Relaxed point defects in RuBiS (Pbca)

Each is one defect in a periodic cell, named by the atoms that it adds and removes. Nearby atoms may have rearranged, and its site needn't be the most stable one. Unless it was free, the lattice is the bulk crystal's, which may come from another functional.

One Ru vacancy (Bi32Ru31S32, charge +2), relaxed in r2SCAN:
95
Lattice="0 0 -12.5799 11.8571 0 -6.2899 0 -12.5231 -6.2899" pbc="T T T"
Ru 10.692 -9.268 -22.742
Bi 9.747 -11.755 -22.057
S 6.734 -11.662 -20.561
S 11.047 -8.514 -20.543
Ru 7.087 -9.514 -19.616
Ru 10.686 -6.371 -19.603
Bi 3.794 -11.802 -18.906
Bi 9.725 -10.175 -18.902
Bi 8.049 -7.054 -18.9
Bi 9.733 -3.92 -18.901
Ru 4.731 -9.304 -18.148
S 10.981 -0.922 -17.455
S 6.721 -10.261 -17.42
S 11.056 -7.116 -17.414
S 6.736 -3.996 -17.416
S 5.121 -7.151 -17.182
S 0.808 -10.228 -17.117
Ru 7.095 -12.408 -16.475
Ru 10.69 -9.273 -16.459
Ru 7.093 -6.154 -16.472
Ru 10.698 -3.014 -16.461
Bi 9.729 -11.728 -15.76
Bi 8.051 -8.616 -15.757
Bi 3.782 -10.172 -15.705
Bi 2.132 -7.029 -15.692
Bi 9.714 -5.491 -15.746
Bi 3.816 -3.916 -15.708
Bi 8.054 -2.354 -15.748
Ru 1.165 -9.468 -14.972
Ru 4.767 -6.391 -14.989
Ru 4.768 -0.12 -15.004
S 6.726 -11.661 -14.28
S 11.055 -8.53 -14.261
S 6.748 -5.407 -14.272
S 11.038 -2.265 -14.256
S 5.148 -2.276 -14.058
S 0.787 -11.643 -14.048
S 5.128 -8.534 -14.045
S 0.801 -5.394 -14.041
Ru 7.098 -9.518 -13.328
Ru 10.694 -6.363 -13.312
Ru 7.11 -3.259 -13.32
Ru 10.686 -0.114 -13.328
Bi 3.812 -11.733 -12.569
Bi 9.746 -10.177 -12.598
Bi 8.059 -7.057 -12.602
Bi 3.825 -5.481 -12.561
Bi 9.738 -3.915 -12.586
Bi 8.058 -0.789 -12.613
Bi 2.14 -8.598 -12.548
Bi 2.222 -2.374 -12.514
Ru 1.18 -12.402 -11.869
Ru 4.765 -9.269 -11.842
Ru 1.177 -6.125 -11.841
Ru 4.788 -3.013 -11.836
S 6.741 -10.259 -11.126
S 11.055 -7.11 -11.11
S 6.758 -4.014 -11.121
S 11.063 -0.847 -11.122
S 0.8 -10.247 -10.917
S 5.129 -7.133 -10.886
S 0.793 -4.006 -10.907
S 5.14 -0.885 -10.906
Ru 7.099 -12.408 -10.182
Ru 7.101 -6.153 -10.168
Ru 10.7 -3.009 -10.147
Bi 8.057 -8.615 -9.459
Bi 9.731 -5.472 -9.452
Bi 8.068 -2.346 -9.463
Bi 3.801 -10.177 -9.419
Bi 2.135 -7.043 -9.412
Bi 3.81 -3.915 -9.406
Bi 2.113 -0.811 -9.398
Ru 1.156 -9.526 -8.715
Ru 4.759 -6.382 -8.698
Ru 1.14 -3.235 -8.733
Ru 4.739 -0.118 -8.723
S 6.741 -5.398 -7.978
S 11.077 -2.256 -7.964
S 0.763 -11.648 -7.821
S 5.111 -8.536 -7.751
S 5.129 -2.27 -7.758
S 0.821 -5.396 -7.728
Ru 7.107 -3.243 -7.036
Ru 10.715 -0.105 -7.028
Bi 3.812 -5.488 -6.262
Bi 2.128 -2.344 -6.268
Bi 8.054 -0.777 -6.322
Bi 2.097 -8.63 -6.246
Ru 4.763 -3.018 -5.563
Ru 1.176 -6.135 -5.541
S 0.812 -3.986 -4.582
S 5.126 -0.867 -4.624
Bi 2.12 -0.766 -3.131
Ru 1.202 -3.213 -2.388

One Ru vacancy (Bi32Ru31S32, charge -2), relaxed in r2SCAN:
95
Lattice="0 0 -12.5799 11.8571 0 -6.2899 0 -12.5231 -6.2899" pbc="T T T"
Ru 10.676 -9.255 -22.732
Bi 9.771 -11.775 -22.067
S 6.73 -11.669 -20.559
S 11.043 -8.518 -20.531
Ru 7.096 -9.512 -19.616
Ru 10.681 -6.365 -19.599
Bi 3.692 -11.799 -18.952
Bi 9.723 -10.193 -18.895
Bi 8.053 -7.053 -18.897
Bi 9.741 -3.902 -18.882
Ru 4.737 -9.319 -18.161
S 6.714 -10.27 -17.421
S 11.058 -7.107 -17.401
S 6.736 -3.995 -17.409
S 11.13 -0.851 -17.381
S 5.117 -7.148 -17.188
S 0.791 -10.195 -17.135
Ru 7.111 -12.407 -16.469
Ru 10.673 -9.278 -16.465
Ru 7.091 -6.157 -16.469
Ru 10.667 -3.031 -16.44
Bi 8.048 -8.622 -15.762
Bi 8.066 -2.345 -15.753
Bi 9.751 -11.737 -15.736
Bi 3.766 -10.213 -15.723
Bi 2.125 -7.039 -15.692
Bi 9.722 -5.478 -15.739
Bi 3.806 -3.911 -15.705
Ru 1.161 -9.469 -14.967
Ru 4.755 -6.385 -14.994
Ru 4.786 -0.121 -15.016
S 6.734 -11.679 -14.27
S 11.062 -8.539 -14.266
S 6.737 -5.407 -14.267
S 11.058 -2.282 -14.249
S 0.797 -11.68 -14.056
S 5.117 -8.547 -14.059
S 0.804 -5.388 -14.035
S 5.141 -2.271 -14.049
Ru 7.098 -9.519 -13.335
Ru 10.682 -6.39 -13.3
Ru 7.12 -3.254 -13.32
Ru 10.686 -0.125 -13.313
Bi 3.809 -11.74 -12.583
Bi 9.751 -10.191 -12.6
Bi 2.132 -8.598 -12.551
Bi 8.055 -7.063 -12.608
Bi 3.799 -5.457 -12.562
Bi 9.741 -3.924 -12.587
Bi 8.055 -0.79 -12.606
Bi 2.212 -2.271 -12.518
Ru 4.763 -9.282 -11.852
Ru 1.178 -12.396 -11.848
Ru 1.18 -6.133 -11.839
Ru 4.788 -3.03 -11.837
S 6.742 -10.267 -11.132
S 11.055 -7.108 -11.1
S 6.759 -4 -11.114
S 11.066 -0.855 -11.11
S 0.793 -10.244 -10.913
S 5.122 -7.129 -10.899
S 0.817 -3.97 -10.894
S 5.123 -0.858 -10.932
Ru 7.105 -12.413 -10.194
Ru 7.103 -6.155 -10.172
Ru 10.696 -3.018 -10.148
Bi 8.051 -8.617 -9.461
Bi 8.073 -2.337 -9.452
Bi 2.005 -0.823 -9.533
Bi 3.796 -10.184 -9.432
Bi 2.126 -7.046 -9.411
Bi 9.728 -5.469 -9.444
Bi 3.802 -3.903 -9.414
Ru 1.173 -9.493 -8.735
Ru 4.758 -6.378 -8.701
Ru 1.168 -3.247 -8.689
Ru 4.755 -0.132 -8.704
S 6.734 -5.401 -7.977
S 11.083 -2.256 -7.951
S 5.112 -8.543 -7.76
S 5.134 -2.264 -7.759
S 0.846 -11.646 -7.742
S 0.792 -5.417 -7.749
Ru 7.107 -3.25 -7.031
Ru 10.679 -0.107 -7.045
Bi 2.106 -8.627 -6.252
Bi 3.803 -5.482 -6.268
Bi 2.141 -2.319 -6.293
Bi 8.09 -0.792 -6.308
Ru 4.76 -3.016 -5.563
Ru 1.179 -6.144 -5.545
S 0.823 -3.98 -4.597
S 5.133 -0.862 -4.631
Bi 2.121 -0.757 -3.108
Ru 1.196 -3.237 -2.391

One Ru vacancy (Bi32Ru31S32, charge -4), relaxed in r2SCAN:
95
Lattice="0 0 -12.5799 11.8571 0 -6.2899 0 -12.5231 -6.2899" pbc="T T T"
Ru 10.675 -9.255 -22.739
Bi 9.789 -11.789 -22.087
S 6.728 -11.67 -20.553
S 11.048 -8.523 -20.539
Ru 7.109 -9.511 -19.619
Ru 10.678 -6.368 -19.603
Bi 3.675 -11.811 -18.869
Bi 9.728 -10.199 -18.901
Bi 8.055 -7.056 -18.893
Bi 9.734 -3.901 -18.89
Ru 4.753 -9.316 -18.165
S 6.72 -10.272 -17.42
S 11.058 -7.109 -17.402
S 6.728 -3.993 -17.404
S 11.174 -0.846 -17.395
S 5.121 -7.137 -17.188
S 0.79 -10.204 -17.145
Ru 7.135 -12.404 -16.463
Ru 10.668 -9.275 -16.478
Ru 7.094 -6.15 -16.463
Ru 10.663 -3.033 -16.453
Bi 8.052 -8.622 -15.76
Bi 9.754 -11.733 -15.739
Bi 3.786 -10.217 -15.725
Bi 2.127 -7.039 -15.698
Bi 9.725 -5.474 -15.744
Bi 3.793 -3.902 -15.694
Bi 8.064 -2.345 -15.75
Ru 1.172 -9.471 -14.973
Ru 4.75 -6.376 -14.993
Ru 4.775 -0.11 -14.998
S 6.752 -11.672 -14.262
S 11.061 -8.544 -14.269
S 6.734 -5.401 -14.263
S 11.066 -2.276 -14.267
S 0.812 -11.68 -14.055
S 5.118 -8.547 -14.055
S 0.8 -5.388 -14.039
S 5.122 -2.266 -14.033
Ru 7.109 -9.506 -13.321
Ru 10.681 -6.388 -13.306
Ru 7.121 -3.251 -13.321
Ru 10.693 -0.124 -13.324
Bi 3.81 -11.745 -12.577
Bi 9.748 -10.209 -12.605
Bi 2.137 -8.602 -12.553
Bi 8.06 -7.06 -12.609
Bi 3.791 -5.453 -12.562
Bi 9.737 -3.922 -12.604
Bi 8.06 -0.788 -12.603
Bi 2.164 -2.249 -12.518
Ru 1.179 -12.39 -11.844
Ru 4.763 -9.286 -11.846
Ru 1.183 -6.147 -11.842
Ru 4.78 -3.049 -11.845
S 6.743 -10.273 -11.127
S 11.061 -7.111 -11.11
S 6.751 -3.996 -11.107
S 11.062 -0.857 -11.12
S 0.795 -10.241 -10.906
S 5.124 -7.13 -10.899
S 0.811 -3.979 -10.902
S 5.143 -0.867 -10.902
Ru 7.106 -12.418 -10.187
Ru 7.108 -6.158 -10.172
Ru 10.679 -3.024 -10.176
Bi 2.068 -0.767 -9.554
Bi 8.054 -8.623 -9.464
Bi 9.73 -5.471 -9.453
Bi 3.795 -10.19 -9.416
Bi 2.125 -7.047 -9.411
Bi 3.798 -3.901 -9.416
Bi 8.071 -2.337 -9.443
Ru 1.177 -9.485 -8.733
Ru 4.757 -6.38 -8.699
Ru 1.18 -3.231 -8.7
Ru 4.787 -0.141 -8.678
S 6.734 -5.406 -7.974
S 11.061 -2.262 -7.966
S 5.119 -8.544 -7.758
S 0.793 -5.404 -7.758
S 5.127 -2.265 -7.754
S 0.846 -11.666 -7.709
Ru 10.578 -0.135 -7.089
Ru 7.095 -3.257 -7.023
Bi 2.113 -8.634 -6.256
Bi 3.799 -5.477 -6.27
Bi 2.14 -2.307 -6.305
Bi 8.084 -0.807 -6.305
Ru 1.182 -6.142 -5.553
Ru 4.749 -3.017 -5.555
S 0.814 -3.971 -4.61
S 5.123 -0.863 -4.609
Bi 2.096 -0.745 -3.085
Ru 1.189 -3.243 -2.403

One Ru vacancy (Bi32Ru31S32, charge +1, atomic moments summing to 0.9 μB), loosely relaxed in r2SCAN:
95
Lattice="0 0 -12.5799 11.8571 0 -6.2899 0 -12.5231 -6.2899" pbc="T T T"
Ru 10.687 -9.27 -22.743
Bi 9.753 -11.758 -22.063
S 6.737 -11.664 -20.563
S 11.046 -8.514 -20.544
Ru 7.095 -9.515 -19.618
Ru 10.688 -6.368 -19.601
Bi 3.778 -11.817 -18.914
Bi 9.731 -10.18 -18.903
Bi 8.051 -7.055 -18.897
Bi 9.735 -3.917 -18.897
Ru 4.737 -9.311 -18.152
S 10.995 -0.918 -17.457
S 6.726 -10.261 -17.419
S 11.056 -7.114 -17.409
S 6.736 -3.997 -17.411
S 5.119 -7.153 -17.182
S 0.802 -10.233 -17.123
Ru 7.106 -12.405 -16.469
Ru 10.685 -9.276 -16.46
Ru 7.091 -6.155 -16.468
Ru 10.688 -3.019 -16.459
Bi 9.731 -11.734 -15.754
Bi 8.05 -8.616 -15.753
Bi 3.777 -10.192 -15.712
Bi 2.129 -7.033 -15.689
Bi 9.716 -5.49 -15.737
Bi 3.811 -3.912 -15.707
Bi 8.057 -2.348 -15.749
Ru 1.161 -9.473 -14.976
Ru 4.76 -6.39 -14.99
Ru 4.781 -0.119 -15.011
S 6.73 -11.662 -14.274
S 11.057 -8.532 -14.262
S 6.741 -5.41 -14.268
S 11.051 -2.272 -14.255
S 0.795 -11.66 -14.056
S 5.121 -8.539 -14.05
S 5.148 -2.273 -14.057
S 0.803 -5.385 -14.041
Ru 7.094 -9.515 -13.328
Ru 10.689 -6.377 -13.302
Ru 7.112 -3.258 -13.323
Ru 10.689 -0.119 -13.33
Bi 3.808 -11.731 -12.572
Bi 9.741 -10.179 -12.602
Bi 2.137 -8.595 -12.551
Bi 8.057 -7.059 -12.603
Bi 3.82 -5.469 -12.56
Bi 9.74 -3.918 -12.589
Bi 8.058 -0.79 -12.609
Bi 2.22 -2.34 -12.507
Ru 1.173 -12.396 -11.865
Ru 4.762 -9.269 -11.843
Ru 1.176 -6.119 -11.841
Ru 4.783 -3.009 -11.835
S 6.74 -10.257 -11.126
S 11.058 -7.113 -11.103
S 6.756 -4.006 -11.122
S 11.062 -0.849 -11.121
S 0.801 -10.243 -10.917
S 5.127 -7.129 -10.888
S 0.801 -3.997 -10.886
S 5.141 -0.868 -10.911
Ru 7.104 -12.407 -10.188
Ru 7.101 -6.149 -10.17
Ru 10.698 -3.013 -10.147
Bi 8.056 -8.611 -9.461
Bi 9.731 -5.472 -9.451
Bi 8.066 -2.344 -9.459
Bi 3.8 -10.18 -9.42
Bi 2.133 -7.04 -9.409
Bi 3.814 -3.914 -9.403
Bi 2.101 -0.818 -9.447
Ru 1.161 -9.513 -8.72
Ru 4.761 -6.384 -8.696
Ru 1.16 -3.244 -8.708
Ru 4.75 -0.125 -8.709
S 6.741 -5.4 -7.977
S 11.069 -2.252 -7.965
S 0.751 -11.645 -7.827
S 5.115 -8.541 -7.752
S 5.134 -2.271 -7.756
S 0.809 -5.41 -7.733
Ru 7.109 -3.247 -7.032
Ru 10.702 -0.106 -7.026
Bi 3.807 -5.487 -6.263
Bi 2.135 -2.327 -6.276
Bi 8.057 -0.78 -6.322
Bi 2.101 -8.637 -6.243
Ru 4.764 -3.018 -5.561
Ru 1.178 -6.141 -5.539
S 0.817 -3.981 -4.586
S 5.128 -0.863 -4.63
Bi 2.119 -0.753 -3.128
Ru 1.198 -3.205 -2.388

One Ru vacancy (Bi32Ru31S32, charge -1, atomic moments summing to 0.9 μB), relaxed in r2SCAN:
95
Lattice="0 0 -12.5799 11.8571 0 -6.2899 0 -12.5231 -6.2899" pbc="T T T"
Ru 10.68 -9.255 -22.734
Bi 9.768 -11.76 -22.061
S 6.728 -11.669 -20.558
S 11.044 -8.518 -20.532
Ru 7.09 -9.516 -19.617
Ru 10.681 -6.367 -19.599
Bi 3.705 -11.821 -18.941
Bi 9.722 -10.188 -18.895
Bi 8.05 -7.054 -18.899
Bi 9.745 -3.907 -18.888
Ru 4.727 -9.312 -18.155
S 6.709 -10.268 -17.421
S 11.06 -7.105 -17.404
S 6.739 -3.997 -17.411
S 11.098 -0.87 -17.409
S 5.115 -7.153 -17.186
S 0.794 -10.198 -17.135
Ru 7.097 -12.408 -16.473
Ru 10.673 -9.274 -16.464
Ru 7.091 -6.159 -16.47
Ru 10.7 -3.012 -16.444
Bi 8.046 -8.623 -15.76
Bi 8.07 -2.35 -15.75
Bi 9.746 -11.735 -15.738
Bi 3.767 -10.205 -15.717
Bi 2.123 -7.038 -15.697
Bi 9.718 -5.477 -15.746
Bi 3.809 -3.915 -15.709
Ru 1.163 -9.468 -14.968
Ru 4.755 -6.391 -14.994
Ru 4.776 -0.126 -15.011
S 6.727 -11.678 -14.273
S 11.061 -8.535 -14.267
S 6.739 -5.411 -14.268
S 11.058 -2.277 -14.241
S 0.795 -11.673 -14.05
S 5.119 -8.548 -14.055
S 5.151 -2.28 -14.052
S 0.802 -5.393 -14.041
Ru 7.097 -9.523 -13.333
Ru 10.677 -6.382 -13.31
Ru 7.125 -3.26 -13.321
Ru 10.681 -0.123 -13.316
Bi 3.806 -11.738 -12.576
Bi 9.752 -10.187 -12.598
Bi 8.052 -7.067 -12.604
Bi 3.806 -5.463 -12.562
Bi 9.743 -3.921 -12.579
Bi 8.054 -0.79 -12.604
Bi 2.131 -8.597 -12.549
Bi 2.231 -2.283 -12.538
Ru 1.173 -12.394 -11.85
Ru 4.763 -9.281 -11.848
Ru 1.18 -6.125 -11.842
Ru 4.793 -3.032 -11.835
S 6.74 -10.268 -11.128
S 11.049 -7.107 -11.107
S 6.761 -4.006 -11.117
S 11.063 -0.852 -11.111
S 0.792 -10.242 -10.914
S 5.121 -7.131 -10.894
S 0.824 -3.971 -10.903
S 5.122 -0.877 -10.918
Ru 7.107 -12.416 -10.187
Ru 7.102 -6.153 -10.17
Ru 10.7 -3.013 -10.143
Bi 8.052 -8.615 -9.462
Bi 8.073 -2.338 -9.456
Bi 2.016 -0.81 -9.498
Bi 3.795 -10.182 -9.428
Bi 2.128 -7.042 -9.414
Bi 9.728 -5.468 -9.446
Bi 3.803 -3.905 -9.411
Ru 1.171 -9.489 -8.739
Ru 4.759 -6.378 -8.699
Ru 1.161 -3.244 -8.695
Ru 4.745 -0.132 -8.708
S 6.736 -5.398 -7.976
S 11.088 -2.256 -7.951
S 5.111 -8.541 -7.758
S 5.132 -2.267 -7.758
S 0.858 -11.64 -7.749
S 0.798 -5.414 -7.745
Ru 7.11 -3.244 -7.03
Ru 10.69 -0.104 -7.046
Bi 2.101 -8.624 -6.254
Bi 3.801 -5.485 -6.268
Bi 2.138 -2.323 -6.286
Bi 8.088 -0.784 -6.314
Ru 4.763 -3.02 -5.564
Ru 1.171 -6.142 -5.548
S 0.823 -3.98 -4.593
S 5.132 -0.867 -4.628
Bi 2.115 -0.758 -3.119
Ru 1.201 -3.236 -2.389

One Ru vacancy (Bi32Ru31S32, charge -3, atomic moments summing to 0.9 μB), relaxed in r2SCAN:
95
Lattice="0 0 -12.5799 11.8571 0 -6.2899 0 -12.5231 -6.2899" pbc="T T T"
Ru 10.68 -9.254 -22.738
Bi 9.778 -11.778 -22.079
S 6.727 -11.669 -20.555
S 11.047 -8.524 -20.536
Ru 7.101 -9.511 -19.618
Ru 10.678 -6.37 -19.602
Bi 3.684 -11.804 -18.916
Bi 9.725 -10.194 -18.897
Bi 8.052 -7.052 -18.893
Bi 9.74 -3.905 -18.884
Ru 4.743 -9.317 -18.162
S 6.717 -10.268 -17.42
S 11.058 -7.108 -17.402
S 6.735 -3.998 -17.409
S 11.157 -0.841 -17.384
S 5.118 -7.142 -17.186
S 0.795 -10.199 -17.141
Ru 7.121 -12.404 -16.468
Ru 10.673 -9.276 -16.47
Ru 7.091 -6.155 -16.463
Ru 10.664 -3.026 -16.447
Bi 8.052 -8.622 -15.759
Bi 8.064 -2.346 -15.753
Bi 9.752 -11.734 -15.739
Bi 3.776 -10.218 -15.723
Bi 2.125 -7.037 -15.698
Bi 9.724 -5.472 -15.744
Bi 3.802 -3.908 -15.703
Ru 1.169 -9.469 -14.971
Ru 4.751 -6.383 -14.991
Ru 4.778 -0.117 -15.007
S 6.743 -11.677 -14.267
S 11.064 -8.542 -14.266
S 6.734 -5.405 -14.263
S 11.06 -2.279 -14.257
S 0.802 -11.679 -14.058
S 5.118 -8.549 -14.058
S 0.801 -5.392 -14.037
S 5.134 -2.271 -14.042
Ru 7.103 -9.515 -13.328
Ru 10.678 -6.389 -13.304
Ru 7.122 -3.254 -13.322
Ru 10.687 -0.124 -13.32
Bi 3.808 -11.744 -12.581
Bi 9.75 -10.2 -12.601
Bi 2.133 -8.598 -12.552
Bi 8.056 -7.064 -12.606
Bi 3.796 -5.455 -12.56
Bi 9.741 -3.921 -12.59
Bi 8.057 -0.79 -12.605
Bi 2.192 -2.261 -12.515
Ru 4.763 -9.287 -11.85
Ru 1.176 -12.394 -11.849
Ru 1.181 -6.136 -11.839
Ru 4.784 -3.039 -11.841
S 6.743 -10.272 -11.129
S 11.055 -7.107 -11.106
S 6.755 -3.999 -11.111
S 11.062 -0.858 -11.117
S 0.795 -10.243 -10.911
S 5.121 -7.133 -10.898
S 0.81 -3.971 -10.898
S 5.129 -0.862 -10.917
Ru 7.103 -12.418 -10.189
Ru 7.102 -6.157 -10.171
Ru 10.693 -3.02 -10.157
Bi 8.055 -8.62 -9.463
Bi 8.074 -2.336 -9.452
Bi 2.029 -0.796 -9.545
Bi 3.797 -10.185 -9.424
Bi 2.125 -7.047 -9.411
Bi 9.727 -5.469 -9.449
Bi 3.797 -3.9 -9.415
Ru 1.177 -9.489 -8.735
Ru 4.756 -6.377 -8.7
Ru 1.173 -3.239 -8.694
Ru 4.771 -0.139 -8.691
S 6.733 -5.403 -7.975
S 11.073 -2.259 -7.953
S 5.114 -8.541 -7.758
S 0.79 -5.411 -7.754
S 5.132 -2.265 -7.758
S 0.854 -11.655 -7.725
Ru 10.63 -0.119 -7.071
Ru 7.104 -3.251 -7.029
Bi 2.11 -8.627 -6.255
Bi 3.8 -5.48 -6.267
Bi 2.141 -2.315 -6.3
Bi 8.091 -0.797 -6.306
Ru 1.178 -6.141 -5.55
Ru 4.758 -3.018 -5.561
S 0.823 -3.975 -4.599
S 5.127 -0.865 -4.62
Bi 2.106 -0.754 -3.1
Ru 1.196 -3.241 -2.39

One S vacancy (Bi32Ru32S31, charge -2), loosely relaxed in r2SCAN:
95
Lattice="0 0 -12.5799 11.8571 0 -6.2899 0 -12.5231 -6.2899" pbc="T T T"
Ru 10.684 -9.28 -22.773
Bi 9.792 -11.758 -22.032
S 6.761 -11.661 -20.568
S 11.086 -8.543 -20.577
Ru 7.119 -9.51 -19.626
Ru 10.685 -6.385 -19.619
Bi 9.788 -10.238 -18.924
Bi 8.068 -7.063 -18.908
Bi 9.73 -3.925 -18.904
Bi 3.807 -11.748 -18.826
Ru 1.158 -12.381 -18.133
Ru 4.775 -9.279 -18.147
S 6.753 -10.262 -17.427
S 11.066 -7.137 -17.42
S 6.74 -3.991 -17.41
S 11.063 -0.876 -17.432
S 0.797 -10.226 -17.233
S 5.13 -7.129 -17.195
Ru 7.108 -12.412 -16.474
Ru 10.7 -9.298 -16.48
Ru 7.108 -6.152 -16.472
Ru 10.678 -3.045 -16.474
Bi 9.757 -11.769 -15.789
Bi 8.078 -8.624 -15.77
Bi 9.734 -5.493 -15.757
Bi 8.064 -2.342 -15.757
Bi 3.797 -10.182 -15.721
Bi 2.138 -7.041 -15.714
Bi 3.811 -3.91 -15.696
Ru 1.207 -9.437 -15.081
Ru 4.766 -6.383 -14.991
Ru 4.776 -0.118 -14.979
S 6.731 -11.664 -14.281
S 11.065 -8.553 -14.274
S 6.738 -5.401 -14.277
S 11.015 -2.308 -14.274
S 5.132 -8.537 -14.054
S 0.806 -5.405 -14.037
S 5.125 -2.262 -14.035
Ru 10.572 -0.226 -13.378
Ru 7.11 -9.513 -13.338
Ru 10.678 -6.393 -13.323
Ru 7.097 -3.255 -13.327
Bi 3.73 -11.702 -12.593
Bi 9.732 -10.203 -12.617
Bi 2.13 -8.635 -12.584
Bi 8.054 -7.06 -12.611
Bi 3.803 -5.47 -12.555
Bi 9.723 -3.938 -12.599
Bi 8.064 -0.804 -12.603
Bi 2.123 -2.312 -12.494
Ru 4.772 -9.272 -11.854
Ru 1.181 -6.155 -11.85
Ru 4.753 -3.015 -11.84
Ru 1.275 -12.446 -11.704
S 11.102 -0.851 -11.166
S 6.736 -10.264 -11.136
S 11.06 -7.118 -11.13
S 6.732 -3.991 -11.119
S 0.828 -10.291 -10.904
S 5.123 -7.119 -10.9
S 0.813 -3.996 -10.88
S 5.1 -0.866 -10.866
Ru 7.11 -12.407 -10.186
Ru 7.106 -6.145 -10.178
Ru 10.682 -3.038 -10.166
Bi 8.069 -8.62 -9.477
Bi 9.734 -5.48 -9.462
Bi 8.066 -2.347 -9.466
Bi 3.814 -10.186 -9.427
Bi 2.139 -7.046 -9.427
Bi 3.765 -3.861 -9.405
Bi 1.816 -0.468 -9.063
Ru 1.191 -9.505 -8.711
Ru 4.76 -6.362 -8.706
Ru 1.147 -3.252 -8.683
Ru 4.764 -0.103 -8.682
S 6.74 -5.391 -7.983
S 11.064 -2.28 -7.982
S 0.818 -11.665 -7.753
S 5.138 -8.531 -7.768
S 0.804 -5.401 -7.761
S 5.11 -2.238 -7.738
Ru 10.686 -0.132 -7.05
Ru 7.099 -3.24 -7.039
Bi 2.146 -8.597 -6.297
Bi 3.809 -5.464 -6.277
Bi 8.057 -0.785 -6.325
Bi 2.133 -2.338 -6.25
Ru 1.18 -6.15 -5.57
Ru 4.766 -3.017 -5.549
S 0.805 -3.997 -4.6
S 5.12 -0.841 -4.616
Bi 2.149 -0.808 -3.095
Ru 1.186 -3.262 -2.389

One S vacancy (Bi32Ru32S31, charge -1, atomic moments summing to 0.9 μB), loosely relaxed in r2SCAN:
95
Lattice="0 0 -12.5799 11.8571 0 -6.2899 0 -12.5231 -6.2899" pbc="T T T"
Ru 10.687 -9.285 -22.763
Bi 9.773 -11.769 -22.031
S 6.751 -11.659 -20.565
S 11.092 -8.536 -20.572
Ru 7.112 -9.514 -19.626
Ru 10.688 -6.381 -19.615
Bi 9.784 -10.222 -18.926
Bi 8.068 -7.062 -18.908
Bi 9.729 -3.926 -18.899
Bi 3.803 -11.747 -18.823
Ru 1.152 -12.378 -18.125
Ru 4.774 -9.28 -18.146
S 6.751 -10.262 -17.425
S 11.067 -7.136 -17.418
S 6.739 -3.998 -17.414
S 11.063 -0.886 -17.427
S 0.803 -10.219 -17.233
S 5.129 -7.131 -17.192
Ru 7.11 -12.412 -16.473
Ru 10.696 -9.299 -16.483
Ru 7.104 -6.152 -16.472
Ru 10.68 -3.047 -16.467
Bi 9.755 -11.763 -15.779
Bi 8.074 -8.623 -15.768
Bi 9.732 -5.498 -15.756
Bi 8.063 -2.353 -15.759
Bi 3.802 -10.175 -15.717
Bi 2.14 -7.032 -15.716
Bi 3.81 -3.907 -15.694
Ru 1.209 -9.429 -15.085
Ru 4.767 -6.38 -14.99
Ru 4.767 -0.113 -14.982
S 6.736 -11.659 -14.283
S 11.064 -8.551 -14.279
S 6.738 -5.394 -14.277
S 11.02 -2.313 -14.267
S 5.132 -8.53 -14.049
S 0.808 -5.398 -14.035
S 5.12 -2.258 -14.032
Ru 10.643 -0.203 -13.369
Ru 7.107 -9.513 -13.334
Ru 10.682 -6.396 -13.325
Ru 7.096 -3.247 -13.326
Bi 3.79 -11.715 -12.567
Bi 9.73 -10.195 -12.616
Bi 2.136 -8.632 -12.591
Bi 8.054 -7.057 -12.615
Bi 3.806 -5.466 -12.554
Bi 9.718 -3.945 -12.598
Bi 8.076 -0.798 -12.605
Bi 2.121 -2.312 -12.498
Ru 1.236 -12.428 -11.803
Ru 4.774 -9.27 -11.848
Ru 1.183 -6.152 -11.85
Ru 4.753 -3.01 -11.836
S 11.093 -0.869 -11.152
S 6.738 -10.264 -11.133
S 11.058 -7.128 -11.134
S 6.73 -3.992 -11.12
S 0.813 -10.286 -10.921
S 5.123 -7.12 -10.9
S 0.813 -3.999 -10.882
S 5.099 -0.863 -10.862
Ru 7.109 -12.408 -10.181
Ru 7.104 -6.146 -10.182
Ru 10.684 -3.043 -10.165
Bi 8.069 -8.618 -9.473
Bi 9.732 -5.489 -9.458
Bi 8.065 -2.353 -9.467
Bi 3.813 -10.176 -9.419
Bi 2.141 -7.05 -9.429
Bi 3.763 -3.866 -9.404
Bi 1.814 -0.466 -9.04
Ru 1.183 -9.513 -8.722
Ru 4.761 -6.363 -8.71
Ru 1.145 -3.259 -8.684
Ru 4.766 -0.101 -8.673
S 6.741 -5.394 -7.985
S 11.061 -2.281 -7.978
S 5.137 -8.525 -7.763
S 0.809 -5.406 -7.765
S 0.813 -11.667 -7.75
S 5.114 -2.243 -7.741
Ru 7.098 -3.244 -7.04
Ru 10.682 -0.131 -7.042
Bi 2.146 -8.599 -6.307
Bi 3.81 -5.47 -6.277
Bi 2.133 -2.355 -6.26
Bi 8.055 -0.788 -6.326
Ru 1.177 -6.157 -5.572
Ru 4.767 -3.014 -5.548
S 0.804 -4.005 -4.602
S 5.129 -0.858 -4.604
Bi 2.124 -0.799 -3.118
Ru 1.183 -3.256 -2.397
